Relaxed structures from a DFT study of Mo(C6H6)2 adsorbed on Si(100)-(2×1), with one Cl on each dimer atom

They can include metastable forms and reference structures, such as a clean host or a free molecule. Learned potentials proposed many of the starting structures, and made any amorphous part.

A slab (C12Cl8H28MoSi56), relaxed in r2SCAN+rVV10 with the first 32 atoms held:
105
Lattice="10.8715 0 0 0 10.8715 0 0 0 32" pbc="T T F"
H 0.805 0.805 5.004
H 6.24 0.804 5
H 1.913 1.913 5.004
H 7.35 1.914 5
H 3.523 3.523 5.004
H 8.958 3.522 5
H 4.63 4.63 5.004
H 10.068 4.632 5
H 0.804 6.24 5
H 6.241 6.241 5.004
H 7.348 7.348 5.004
H 1.914 7.35 5
H 3.522 8.958 5
H 8.959 8.959 5.004
H 4.632 10.068 5
H 10.066 10.066 5.004
Si 0 0 5.927
Si 5.436 0 5.927
Si 2.718 2.718 5.927
Si 8.154 2.718 5.927
Si 0 5.436 5.927
Si 5.436 5.436 5.927
Si 2.718 8.154 5.927
Si 8.154 8.154 5.927
Si 4.077 1.359 7.286
Si 9.513 1.359 7.286
Si 1.359 4.077 7.286
Si 6.795 4.077 7.286
Si 4.077 6.795 7.286
Si 9.513 6.795 7.286
Si 1.359 9.513 7.286
Si 6.795 9.513 7.286
Si 8.133 0.021 8.64
Si 5.457 2.698 8.64
Si 10.851 2.738 8.642
Si 8.174 5.416 8.642
Si 2.697 5.457 8.64
Si 0.021 8.133 8.64
Si 5.415 8.175 8.642
Si 2.739 10.851 8.642
Si 1.359 1.359 9.924
Si 4.077 4.077 9.921
Si 6.795 6.795 9.924
Si 9.513 9.514 9.921
Si 6.795 1.359 10.071
Si 9.513 4.077 10.072
Si 1.359 6.795 10.071
Si 4.077 9.513 10.073
Si 2.72 2.718 11.236
Si 5.433 5.436 11.236
Si 8.154 8.157 11.235
Si 0 10.87 11.237
Si 5.437 0.002 11.464
Si 8.154 2.718 11.463
Si 0.001 5.436 11.463
Si 2.717 8.153 11.464
Si 9.577 1.292 12.713
Si 4.014 1.424 12.714
Si 1.427 4.014 12.712
Si 6.727 4.14 12.71
Si 4.141 6.73 12.715
Si 9.45 6.864 12.71
Si 6.86 9.45 12.715
Si 1.295 9.577 12.715
Si 2.217 0.502 13.914
Si 0.513 2.207 13.9
Si 4.929 3.224 13.913
Si 3.225 4.93 13.915
Si 7.642 5.949 13.894
Si 5.938 7.652 13.913
Si 10.366 8.662 13.913
Si 8.661 10.365 13.915
Cl 8.138 5.452 15.846
Cl 2.703 0.017 15.865
Cl 0.024 2.703 15.855
Cl 5.424 2.726 15.863
Cl 2.731 5.425 15.866
Cl 5.455 8.136 15.865
Cl 10.864 8.167 15.864
Cl 8.166 10.859 15.866
H 8.249 2.811 17.059
H 10.787 5.36 17.076
C 8.229 2.817 18.14
C 10.768 5.379 18.158
H 9.783 1.319 18.337
H 6.702 4.352 18.261
H 9.21 6.883 18.261
H 1.415 3.847 18.371
C 7.35 3.692 18.825
C 9.872 6.244 18.832
C 9.099 1.97 18.868
C 0.748 4.52 18.895
Mo 9.472 4.115 19.555
C 7.34 3.718 20.241
C 9.828 6.252 20.248
C 9.09 1.995 20.285
C 0.705 4.528 20.311
H 9.768 1.361 20.842
H 6.682 4.4 20.765
H 9.13 6.899 20.765
H 1.342 3.859 20.876
C 8.209 2.869 20.972
C 10.681 5.394 20.989
H 8.214 2.902 22.054
H 10.635 5.388 22.071

A slab (C12Cl8H28MoSi56), relaxed in r2SCAN+rVV10 with the first 32 atoms held:
105
Lattice="10.8715 0 0 0 10.8715 0 0 0 32" pbc="T T F"
H 0.805 0.805 5.004
H 6.24 0.804 5
H 1.913 1.913 5.004
H 7.35 1.914 5
H 3.523 3.523 5.004
H 8.958 3.522 5
H 4.63 4.63 5.004
H 10.068 4.632 5
H 0.804 6.24 5
H 6.241 6.241 5.004
H 7.348 7.348 5.004
H 1.914 7.35 5
H 3.522 8.958 5
H 8.959 8.959 5.004
H 4.632 10.068 5
H 10.066 10.066 5.004
Si 0 0 5.927
Si 5.436 0 5.927
Si 2.718 2.718 5.927
Si 8.154 2.718 5.927
Si 0 5.436 5.927
Si 5.436 5.436 5.927
Si 2.718 8.154 5.927
Si 8.154 8.154 5.927
Si 4.077 1.359 7.286
Si 9.513 1.359 7.286
Si 1.359 4.077 7.286
Si 6.795 4.077 7.286
Si 4.077 6.795 7.286
Si 9.513 6.795 7.286
Si 1.359 9.513 7.286
Si 6.795 9.513 7.286
Si 8.132 0.022 8.642
Si 5.456 2.698 8.641
Si 10.85 2.74 8.641
Si 8.174 5.417 8.64
Si 2.697 5.457 8.641
Si 0.02 8.135 8.642
Si 5.414 8.176 8.641
Si 2.738 10.852 8.64
Si 1.359 1.361 9.921
Si 4.077 4.079 9.924
Si 6.794 6.796 9.921
Si 9.512 9.515 9.924
Si 6.794 1.361 10.073
Si 9.512 4.079 10.071
Si 1.359 6.797 10.072
Si 4.076 9.515 10.071
Si -0.001 0.006 11.236
Si 2.717 2.719 11.236
Si 5.437 5.438 11.236
Si 8.15 8.156 11.236
Si 5.433 0.002 11.464
Si 8.153 2.722 11.465
Si 10.87 5.439 11.463
Si 2.717 8.157 11.464
Si 9.576 1.3 12.714
Si 4.011 1.427 12.716
Si 1.422 4.013 12.711
Si 6.73 4.145 12.717
Si 4.144 6.734 12.711
Si 9.444 6.861 12.713
Si 6.857 9.451 12.714
Si 1.295 9.584 12.713
Si 2.21 0.512 13.914
Si 0.504 2.216 13.914
Si 4.931 3.225 13.916
Si 3.227 4.929 13.899
Si 7.645 5.946 13.915
Si 5.941 7.651 13.913
Si 10.357 8.671 13.897
Si 8.653 10.374 13.912
Cl 2.707 0.024 15.865
Cl 0.009 2.715 15.864
Cl 5.417 2.74 15.867
Cl 2.728 5.432 15.85
Cl 8.139 5.453 15.867
Cl 5.446 8.15 15.863
Cl 10.847 8.185 15.854
Cl 8.168 10.86 15.863
H 0.058 5.576 17.092
H 2.606 8.123 17.065
C 2.619 8.127 18.146
C 0.066 5.575 18.174
H 1.611 4.062 18.319
H 4.134 6.583 18.291
H 9.429 7.122 18.345
H 1.075 9.64 18.319
C 3.487 7.253 18.844
C 0.948 4.715 18.872
C 10.085 6.452 18.887
C 1.75 8.988 18.86
Mo 1.357 6.852 19.564
C 0.977 4.73 20.289
C 10.113 6.469 20.304
C 3.488 7.239 20.261
C 1.75 8.976 20.278
H 1.665 4.087 20.823
H 4.137 6.557 20.796
H 1.073 9.619 20.825
H 9.476 7.153 20.851
C 0.123 5.606 21.005
C 2.619 8.101 20.979
H 0.158 5.63 22.087
H 2.607 8.077 22.061

A slab (C12Cl8H28MoSi56), relaxed in r2SCAN+rVV10 with the first 32 atoms held:
105
Lattice="10.8715 0 0 0 10.8715 0 0 0 32" pbc="T T F"
H 0.805 0.805 5.004
H 6.24 0.804 5
H 1.913 1.913 5.004
H 7.35 1.914 5
H 3.523 3.523 5.004
H 8.958 3.522 5
H 4.63 4.63 5.004
H 10.068 4.632 5
H 0.804 6.24 5
H 6.241 6.241 5.004
H 7.348 7.348 5.004
H 1.914 7.35 5
H 3.522 8.958 5
H 8.959 8.959 5.004
H 4.632 10.068 5
H 10.066 10.066 5.004
Si 0 0 5.927
Si 5.436 0 5.927
Si 2.718 2.718 5.927
Si 8.154 2.718 5.927
Si 0 5.436 5.927
Si 5.436 5.436 5.927
Si 2.718 8.154 5.927
Si 8.154 8.154 5.927
Si 4.077 1.359 7.286
Si 9.513 1.359 7.286
Si 1.359 4.077 7.286
Si 6.795 4.077 7.286
Si 4.077 6.795 7.286
Si 9.513 6.795 7.286
Si 1.359 9.513 7.286
Si 6.795 9.513 7.286
Si 8.133 0.021 8.641
Si 5.456 2.697 8.64
Si 10.851 2.739 8.642
Si 8.175 5.416 8.64
Si 2.697 5.457 8.641
Si 0.021 8.132 8.64
Si 5.416 8.175 8.642
Si 2.739 10.852 8.641
Si 1.359 1.359 9.923
Si 4.078 4.077 9.923
Si 6.798 6.796 9.922
Si 9.511 9.509 9.921
Si 6.793 1.359 10.071
Si 9.512 4.078 10.072
Si 1.358 6.795 10.072
Si 4.077 9.514 10.072
Si 2.719 2.718 11.237
Si 5.44 5.436 11.233
Si 8.153 8.154 11.239
Si 0 10.866 11.232
Si 5.436 0 11.466
Si 8.152 2.719 11.462
Si 10.869 5.439 11.465
Si 2.717 8.155 11.463
Si 9.573 1.287 12.703
Si 4.012 1.425 12.717
Si 1.423 4.013 12.711
Si 6.731 4.144 12.716
Si 4.147 6.734 12.705
Si 9.446 6.862 12.72
Si 6.86 9.448 12.717
Si 1.291 9.575 12.715
Si 2.21 0.505 13.91
Si 0.501 2.206 13.892
Si 4.93 3.227 13.913
Si 3.228 4.935 13.896
Si 7.644 5.945 13.916
Si 5.939 7.651 13.916
Si 10.363 8.664 13.918
Si 8.657 10.369 13.917
Cl 10.849 2.694 15.84
Cl 2.738 5.457 15.845
Cl 2.695 0.015 15.864
Cl 8.159 0.002 15.86
Cl 5.418 2.742 15.868
Cl 8.131 5.456 15.87
Cl 5.436 8.146 15.86
Cl 10.852 8.176 15.872
H 0.101 5.334 17.064
H 2.6 2.835 17.185
C 0.048 5.354 18.144
C 2.58 2.837 18.266
H 9.412 3.799 18.26
H 1.573 6.881 18.35
H 1.042 1.317 18.397
H 4.077 4.393 18.446
C 10.033 4.484 18.824
C 0.882 6.233 18.876
C 1.694 1.976 18.956
C 3.418 3.723 18.984
Mo 1.264 4.114 19.623
C 9.98 4.493 20.241
C 0.831 6.244 20.292
C 1.646 1.999 20.372
C 3.371 3.748 20.401
H 9.316 3.815 20.762
H 0.954 1.355 20.901
H 1.483 6.902 20.853
H 3.997 4.439 20.951
C 10.814 5.374 20.975
C 2.484 2.886 21.095
H 10.787 5.37 22.058
H 2.435 2.917 22.176

A slab (C12Cl8H28MoSi56), relaxed in r2SCAN+rVV10 with the first 32 atoms held:
105
Lattice="10.8715 0 0 0 10.8715 0 0 0 32" pbc="T T F"
H 0.805 0.805 5.004
H 6.24 0.804 5
H 1.913 1.913 5.004
H 7.35 1.914 5
H 3.523 3.523 5.004
H 8.958 3.522 5
H 4.63 4.63 5.004
H 10.068 4.632 5
H 0.804 6.24 5
H 6.241 6.241 5.004
H 7.348 7.348 5.004
H 1.914 7.35 5
H 3.522 8.958 5
H 8.959 8.959 5.004
H 4.632 10.068 5
H 10.066 10.066 5.004
Si 0 0 5.927
Si 5.436 0 5.927
Si 2.718 2.718 5.927
Si 8.154 2.718 5.927
Si 0 5.436 5.927
Si 5.436 5.436 5.927
Si 2.718 8.154 5.927
Si 8.154 8.154 5.927
Si 4.077 1.359 7.286
Si 9.513 1.359 7.286
Si 1.359 4.077 7.286
Si 6.795 4.077 7.286
Si 4.077 6.795 7.286
Si 9.513 6.795 7.286
Si 1.359 9.513 7.286
Si 6.795 9.513 7.286
Si 8.134 0.021 8.642
Si 5.457 2.697 8.641
Si 10.851 2.739 8.641
Si 8.175 5.415 8.641
Si 2.697 5.457 8.641
Si 0.021 8.133 8.642
Si 5.415 8.175 8.641
Si 2.739 10.851 8.641
Si 1.357 1.356 9.921
Si 4.077 4.077 9.923
Si 6.798 6.797 9.921
Si 9.513 9.512 9.925
Si 6.795 1.359 10.073
Si 9.513 4.077 10.072
Si 1.359 6.795 10.073
Si 4.077 9.512 10.072
Si 0 -0.001 11.239
Si 2.716 2.715 11.232
Si 5.439 5.438 11.232
Si 8.154 8.153 11.24
Si 8.155 2.717 11.465
Si 10.87 5.436 11.466
Si 2.717 8.155 11.466
Si 5.437 10.87 11.465
Si 9.577 1.292 12.718
Si 4.007 1.421 12.71
Si 1.421 4.006 12.709
Si 6.732 4.146 12.71
Si 4.147 6.732 12.709
Si 9.448 6.861 12.719
Si 6.861 9.448 12.718
Si 1.292 9.576 12.718
Si 2.211 0.505 13.914
Si 0.505 2.21 13.914
Si 4.932 3.221 13.898
Si 3.223 4.93 13.896
Si 7.648 5.942 13.915
Si 5.943 7.648 13.915
Si 10.366 8.659 13.922
Si 8.659 10.366 13.922
Cl 5.459 2.693 15.835
Cl 2.695 5.457 15.833
Cl 2.71 0.004 15.863
Cl 0.002 2.709 15.861
Cl 8.145 5.443 15.864
Cl 5.444 8.147 15.863
Cl 10.861 8.163 15.868
Cl 8.163 10.861 15.867
H 2.829 2.804 17.157
H 5.335 5.318 17.165
C 2.797 2.808 18.237
C 5.329 5.343 18.246
H 1.282 4.354 18.342
H 4.336 1.298 18.446
H 6.836 3.799 18.447
H 3.786 6.859 18.358
C 1.92 3.69 18.913
C 4.448 6.217 18.926
C 3.654 1.955 18.972
C 6.18 4.48 18.976
Mo 4.038 4.096 19.657
C 1.898 3.719 20.33
C 4.418 6.231 20.343
C 3.634 1.981 20.389
C 6.152 4.491 20.393
H 1.242 4.407 20.848
H 3.731 6.885 20.864
H 4.302 1.342 20.953
H 6.789 3.818 20.953
C 2.755 2.863 21.069
C 5.271 5.367 21.077
H 2.752 2.897 22.151
H 5.236 5.364 22.159

A slab (C12Cl8H28MoSi56), relaxed in r2SCAN+rVV10 with the first 32 atoms held:
105
Lattice="10.8715 0 0 0 10.8715 0 0 0 32" pbc="T T F"
H 0.805 0.805 5.004
H 6.24 0.804 5
H 1.913 1.913 5.004
H 7.35 1.914 5
H 3.523 3.523 5.004
H 8.958 3.522 5
H 4.63 4.63 5.004
H 10.068 4.632 5
H 0.804 6.24 5
H 6.241 6.241 5.004
H 7.348 7.348 5.004
H 1.914 7.35 5
H 3.522 8.958 5
H 8.959 8.959 5.004
H 4.632 10.068 5
H 10.066 10.066 5.004
Si 0 0 5.927
Si 5.436 0 5.927
Si 2.718 2.718 5.927
Si 8.154 2.718 5.927
Si 0 5.436 5.927
Si 5.436 5.436 5.927
Si 2.718 8.154 5.927
Si 8.154 8.154 5.927
Si 4.077 1.359 7.286
Si 9.513 1.359 7.286
Si 1.359 4.077 7.286
Si 6.795 4.077 7.286
Si 4.077 6.795 7.286
Si 9.513 6.795 7.286
Si 1.359 9.513 7.286
Si 6.795 9.513 7.286
Si 8.13 0.024 8.642
Si 5.449 2.708 8.642
Si 10.85 2.74 8.637
Si 2.695 5.46 8.647
Si 0.032 8.124 8.636
Si 5.415 8.176 8.639
Si 2.743 10.842 8.647
Si 8.174 5.415 8.651
Si 1.361 1.361 9.912
Si 4.074 4.087 9.936
Si 6.782 6.797 9.928
Si 9.523 9.504 9.898
Si 6.784 1.37 10.066
Si 9.526 4.078 10.08
Si 1.361 6.796 10.09
Si 4.078 9.496 10.086
Si 2.706 2.721 11.243
Si 8.171 8.15 11.22
Si 0.003 10.862 11.217
Si 5.409 5.466 11.273
Si 5.429 0.008 11.461
Si 8.143 2.729 11.458
Si 0.02 5.425 11.492
Si 2.729 8.134 11.506
Si 9.56 1.276 12.675
Si 3.996 1.427 12.713
Si 6.729 4.168 12.708
Si 9.446 6.852 12.717
Si 6.882 9.462 12.676
Si 1.302 9.59 12.714
Si 1.471 4.021 12.758
Si 4.103 6.69 12.825
Si 2.18 0.537 13.939
Si 0.444 2.232 13.885
Si 4.976 3.19 13.915
Si 7.63 5.969 13.948
Si 5.94 7.704 13.895
Si 10.387 8.646 13.904
Si 8.682 10.349 13.923
Si 3.222 4.882 14.133
Cl 5.848 2.373 15.617
Cl 10.556 2.749 15.738
H 1.519 5.4 15.831
Cl 0.042 8.102 15.822
Cl 5.556 8.516 15.764
Cl 2.642 0.082 15.91
Cl 8.081 5.529 15.914
Cl 8.31 10.777 15.905
C 2.579 5.161 15.969
H 2.929 7.284 16.549
H 1.932 3.153 16.696
C 3.225 6.26 16.745
C 2.677 3.926 16.816
C 4.375 6.021 17.486
C 3.809 3.64 17.561
H 4.984 6.839 17.843
C 4.706 4.697 17.881
H 3.983 2.646 17.952
Cl 0.403 5.546 18.11
H 5.627 4.497 18.407
Mo 2.733 5.19 18.906
C 3.677 6.407 20.537
H 4.339 7.257 20.451
H 5.272 4.952 20.587
C 2.273 6.592 20.649
H 1.842 7.58 20.58
H 3.778 2.966 20.671
C 3.354 3.961 20.674
C 4.204 5.096 20.677
H 1.281 3.291 20.839
C 1.945 4.14 20.777
C 1.447 5.46 20.829
H 0.376 5.603 20.808

A slab (C12Cl8H28MoSi56, net moment 0.9 μB), relaxed in r2SCAN+rVV10 with the first 32 atoms held:
105
Lattice="10.8715 0 0 0 10.8715 0 0 0 32" pbc="T T F"
H 0.805 0.805 5.004
H 6.24 0.804 5
H 1.913 1.913 5.004
H 7.35 1.914 5
H 3.523 3.523 5.004
H 8.958 3.522 5
H 4.63 4.63 5.004
H 10.068 4.632 5
H 0.804 6.24 5
H 6.241 6.241 5.004
H 7.348 7.348 5.004
H 1.914 7.35 5
H 3.522 8.958 5
H 8.959 8.959 5.004
H 4.632 10.068 5
H 10.066 10.066 5.004
Si 0 0 5.927
Si 5.436 0 5.927
Si 2.718 2.718 5.927
Si 8.154 2.718 5.927
Si 0 5.436 5.927
Si 5.436 5.436 5.927
Si 2.718 8.154 5.927
Si 8.154 8.154 5.927
Si 4.077 1.359 7.286
Si 9.513 1.359 7.286
Si 1.359 4.077 7.286
Si 6.795 4.077 7.286
Si 4.077 6.795 7.286
Si 9.513 6.795 7.286
Si 1.359 9.513 7.286
Si 6.795 9.513 7.286
Si 8.133 0.022 8.64
Si 5.455 2.699 8.64
Si 10.851 2.739 8.641
Si 8.173 5.418 8.642
Si 2.696 5.457 8.64
Si 0.019 8.135 8.64
Si 5.415 8.176 8.642
Si 2.737 10.853 8.642
Si 1.359 1.362 9.925
Si 4.076 4.079 9.921
Si 6.794 6.798 9.925
Si 9.512 9.516 9.922
Si 6.794 1.362 10.069
Si 9.512 4.08 10.07
Si 1.359 6.798 10.069
Si 4.077 9.515 10.072
Si -0.001 0.003 11.234
Si 2.719 2.721 11.235
Si 5.431 5.439 11.233
Si 8.152 8.161 11.234
Si 5.435 0.005 11.463
Si 8.152 2.721 11.461
Si 0 5.44 11.461
Si 2.715 8.157 11.462
Si 9.576 1.297 12.71
Si 4.012 1.428 12.714
Si 1.426 4.017 12.71
Si 6.725 4.144 12.707
Si 4.139 6.734 12.712
Si 9.45 6.868 12.707
Si 6.859 9.455 12.713
Si 1.294 9.582 12.712
Si 2.215 0.507 13.909
Si 0.513 2.21 13.892
Si 4.927 3.23 13.907
Si 3.225 4.933 13.907
Si 7.637 5.956 13.88
Si 5.936 7.657 13.904
Si 10.364 8.668 13.904
Si 8.66 10.37 13.908
Cl 8.129 5.468 15.841
Cl 2.702 0.021 15.862
Cl 0.018 2.713 15.851
Cl 5.422 2.736 15.862
Cl 2.73 5.431 15.862
Cl 5.456 8.138 15.86
Cl 10.864 8.181 15.86
Cl 8.169 10.87 15.863
H 10.755 5.409 17.043
H 8.227 2.869 17.07
C 10.747 5.444 18.124
C 8.208 2.886 18.151
H 9.194 6.952 18.222
H 1.387 3.908 18.339
H 6.688 4.426 18.257
H 9.763 1.393 18.359
C 7.333 3.771 18.828
C 9.86 6.32 18.796
C 9.08 2.047 18.886
C 0.73 4.591 18.863
Mo 9.459 4.2 19.548
C 7.328 3.815 20.244
C 9.829 6.344 20.212
C 9.077 2.09 20.303
C 0.7 4.614 20.28
H 9.136 6.998 20.727
H 1.336 3.946 20.846
H 6.674 4.505 20.762
H 9.758 1.464 20.865
C 8.198 2.973 20.983
C 10.685 5.492 20.955
H 10.646 5.495 22.037
H 8.207 3.019 22.064

A slab (C12Cl8H28MoSi56), relaxed in r2SCAN+rVV10 with the first 32 atoms held:
105
Lattice="10.8715 0 0 0 10.8715 0 0 0 32" pbc="T T F"
H 0.805 0.805 5.004
H 6.24 0.804 5
H 1.913 1.913 5.004
H 7.35 1.914 5
H 3.523 3.523 5.004
H 8.958 3.522 5
H 4.63 4.63 5.004
H 10.068 4.632 5
H 0.804 6.24 5
H 6.241 6.241 5.004
H 7.348 7.348 5.004
H 1.914 7.35 5
H 3.522 8.958 5
H 8.959 8.959 5.004
H 4.632 10.068 5
H 10.066 10.066 5.004
Si 0 0 5.927
Si 5.436 0 5.927
Si 2.718 2.718 5.927
Si 8.154 2.718 5.927
Si 0 5.436 5.927
Si 5.436 5.436 5.927
Si 2.718 8.154 5.927
Si 8.154 8.154 5.927
Si 4.077 1.359 7.286
Si 9.513 1.359 7.286
Si 1.359 4.077 7.286
Si 6.795 4.077 7.286
Si 4.077 6.795 7.286
Si 9.513 6.795 7.286
Si 1.359 9.513 7.286
Si 6.795 9.513 7.286
Si 8.133 0.02 8.641
Si 5.455 2.698 8.64
Si 10.851 2.738 8.641
Si 8.175 5.416 8.64
Si 2.697 5.456 8.641
Si 0.02 8.133 8.64
Si 5.416 8.174 8.641
Si 2.738 10.852 8.64
Si 1.359 1.358 9.924
Si 4.077 4.077 9.924
Si 6.797 6.795 9.922
Si 9.511 9.509 9.922
Si 6.793 1.359 10.07
Si 9.512 4.078 10.07
Si 1.358 6.795 10.07
Si 4.077 9.514 10.07
Si 2.718 2.717 11.235
Si 5.439 5.435 11.231
Si 8.152 8.154 11.238
Si -0.001 10.867 11.231
Si 5.435 0 11.464
Si 8.151 2.719 11.46
Si 10.868 5.439 11.462
Si 2.716 8.155 11.46
Si 9.571 1.287 12.701
Si 4.011 1.423 12.714
Si 1.421 4.013 12.708
Si 6.731 4.143 12.712
Si 4.147 6.735 12.701
Si 9.445 6.861 12.717
Si 6.858 9.447 12.715
Si 1.291 9.575 12.712
Si 2.207 0.505 13.903
Si 0.501 2.204 13.884
Si 4.928 3.227 13.903
Si 3.229 4.933 13.883
Si 7.641 5.945 13.909
Si 5.938 7.649 13.911
Si 10.36 8.664 13.908
Si 8.656 10.368 13.911
Cl 10.853 2.684 15.841
Cl 2.743 5.448 15.839
Cl 2.688 0.021 15.864
Cl 8.158 0 15.857
Cl 5.41 2.744 15.864
Cl 8.129 5.451 15.865
Cl 5.433 8.146 15.857
Cl 10.852 8.175 15.865
H 0.09 5.32 17.028
H 2.593 2.815 17.179
C 0.052 5.372 18.108
H 1.591 6.891 18.249
C 2.586 2.841 18.259
H 9.412 3.829 18.287
H 1.039 1.337 18.44
H 4.088 4.395 18.385
C 10.044 4.524 18.824
C 0.904 6.263 18.803
C 3.434 3.741 18.948
C 1.701 2.003 18.979
Mo 1.287 4.16 19.601
C 10.015 4.569 20.241
C 0.877 6.31 20.219
C 1.666 2.062 20.395
C 3.401 3.802 20.363
H 9.358 3.907 20.79
H 1.544 6.976 20.751
H 0.975 1.437 20.946
H 4.033 4.505 20.89
C 10.867 5.463 20.939
C 2.516 2.962 21.088
H 10.859 5.485 22.021
H 2.475 3.022 22.168
